Relaxed structures from a DFT study of an adlayer of N(CH3)2 on Mo(111)

They can include metastable forms and reference structures, such as a clean host or a free molecule. Learned potentials proposed many of the starting structures, and made any amorphous part.

A slab (C18H54Mo84N9), relaxed in rev-vdW-DF2 with the first 42 atoms held:
165
Lattice="11.7814 0 0 -5.8907 10.203 0 0 0 27.5" pbc="T T F"
Mo 9.257 0.486 6
Mo 1.683 1.943 6
Mo 5.891 3.401 6
Mo -1.683 4.859 6
Mo 2.525 6.316 6
Mo 6.732 7.774 6
Mo -0.841 9.231 6
Mo 6.732 0.972 6.909
Mo -0.841 2.429 6.909
Mo 3.366 3.887 6.909
Mo 7.574 5.344 6.909
Mo 0 6.802 6.909
Mo 4.208 8.26 6.909
Mo -3.366 9.717 6.909
Mo 0 0 7.818
Mo 4.208 1.458 7.818
Mo 8.415 2.915 7.818
Mo 0.842 4.373 7.818
Mo 5.049 5.83 7.818
Mo -2.525 7.288 7.818
Mo 1.683 8.745 7.818
Mo 9.257 0.486 8.727
Mo 1.683 1.943 8.727
Mo 5.891 3.401 8.727
Mo -1.683 4.859 8.727
Mo 2.525 6.316 8.727
Mo 6.732 7.774 8.727
Mo -0.841 9.231 8.727
Mo 6.732 0.972 9.636
Mo -0.841 2.429 9.636
Mo 3.366 3.887 9.636
Mo 7.574 5.344 9.636
Mo 0 6.802 9.636
Mo 4.208 8.26 9.636
Mo -3.366 9.717 9.636
Mo 0 0 10.545
Mo 4.208 1.458 10.545
Mo 8.415 2.915 10.545
Mo 0.842 4.373 10.545
Mo 5.049 5.83 10.545
Mo -2.525 7.288 10.545
Mo 1.683 8.745 10.545
Mo 9.254 0.487 11.482
Mo 1.68 1.946 11.467
Mo 5.888 3.401 11.461
Mo -1.681 4.856 11.466
Mo 2.524 6.326 11.474
Mo 6.729 7.771 11.465
Mo -0.841 9.22 11.451
Mo -3.363 9.725 12.333
Mo 6.724 0.978 12.364
Mo -0.841 2.427 12.38
Mo 3.364 3.897 12.376
Mo 7.571 5.33 12.353
Mo -0.001 6.788 12.373
Mo 4.209 8.252 12.366
Mo 4.207 1.46 13.25
Mo 8.395 2.925 13.283
Mo 0.854 4.362 13.27
Mo 5.058 5.827 13.27
Mo -2.544 7.271 13.273
Mo 1.685 8.75 13.31
Mo -5.878 10.202 13.286
Mo 9.234 0.51 14.144
Mo -0.81 9.241 14.14
Mo 1.698 1.944 14.191
Mo 5.91 3.421 14.186
Mo -1.69 4.812 14.182
Mo 2.506 6.341 14.215
Mo 6.706 7.789 14.159
Mo 6.668 0.986 15.044
Mo 3.373 3.877 15.042
Mo -0.026 6.764 15.023
Mo -3.256 9.723 15.027
Mo -0.88 2.472 15.075
Mo 7.582 5.293 15.137
Mo 4.202 8.277 15.058
Mo -2.542 7.275 15.776
Mo 0.083 0.029 15.885
Mo 4.237 1.398 15.917
Mo 0.823 4.419 15.927
Mo 4.994 5.944 15.881
Mo 8.328 2.864 16.027
Mo 1.278 8.762 16.232
H 9.266 0.774 16.773
H 0.481 1.792 16.86
N 3.263 8.864 16.861
N -3.003 8.905 17.046
H 7.625 0.227 17.079
H 3.661 3.628 17.074
H 2.414 5.071 17.148
N 8.18 6.048 17.142
H 6.684 8.745 17.052
H 5.435 3.338 17.196
H -1.441 6.189 17.184
H 1.556 0.254 17.331
C 2.885 10.155 17.314
H -1.204 2.291 17.364
H -2.08 4.595 17.475
C -4.269 9.354 17.511
C -0.341 1.627 17.697
C 4.604 3.892 17.662
C -2.32 5.644 17.684
H 3.283 6.963 17.7
H 6.486 7.123 17.728
N 4.829 5.288 17.807
H -1.06 9.066 17.848
N 11.111 0.29 17.949
N 3.91 1.391 17.939
H 6.89 4.302 17.907
N 0.533 4.438 17.924
C 3.663 7.959 17.924
H 4.76 7.932 17.96
N 8.291 2.743 18.122
C 1.885 4.881 18.133
H 5.975 1.092 18.169
H 1.97 2.121 18.189
H 0.118 6.565 18.192
C 7.358 6.645 18.182
C -2.079 8.839 18.16
N 0.869 8.523 18.332
H 8.824 0.04 18.39
H 0.156 2.135 18.527
H 4.391 3.443 18.634
H 1.954 5.848 18.637
H -2.089 7.831 18.588
H -4.393 9.255 18.594
C 7.39 3.72 18.68
H 2.472 4.148 18.694
C 5.07 1.214 18.779
C 2.788 1.707 18.783
H -2.232 5.877 18.757
H -3.86 7.375 18.776
H 6.994 5.903 18.886
C 0.35 7.324 18.939
H 3.299 8.27 18.911
H -2.38 9.504 18.977
H 9.707 1.481 19.094
H -1.112 3.807 19.07
C -0.118 4.231 19.198
C 4.738 5.681 19.208
H 7.247 0.187 19.283
C 8.898 2.164 19.31
H 6.633 3.24 19.326
H 7.952 4.407 19.345
C 5.377 10.051 19.32
H 4.961 0.351 19.448
H 2.418 0.837 19.365
H 5.141 6.683 19.395
H 5.725 9.01 19.395
H 5.219 2.083 19.453
C 1.173 9.343 19.502
H 3.065 2.455 19.559
H 3.701 5.676 19.589
H -0.55 7.53 19.554
H 1.075 6.923 19.679
H 0.478 3.544 19.84
H 5.309 4.98 19.845
H -0.213 5.167 19.778
H 0.195 0.478 19.896
H 8.141 1.647 19.934
H 4.417 10.066 19.884
H 9.288 2.964 19.972
H 2.047 8.951 20.072
H 0.331 9.301 20.221
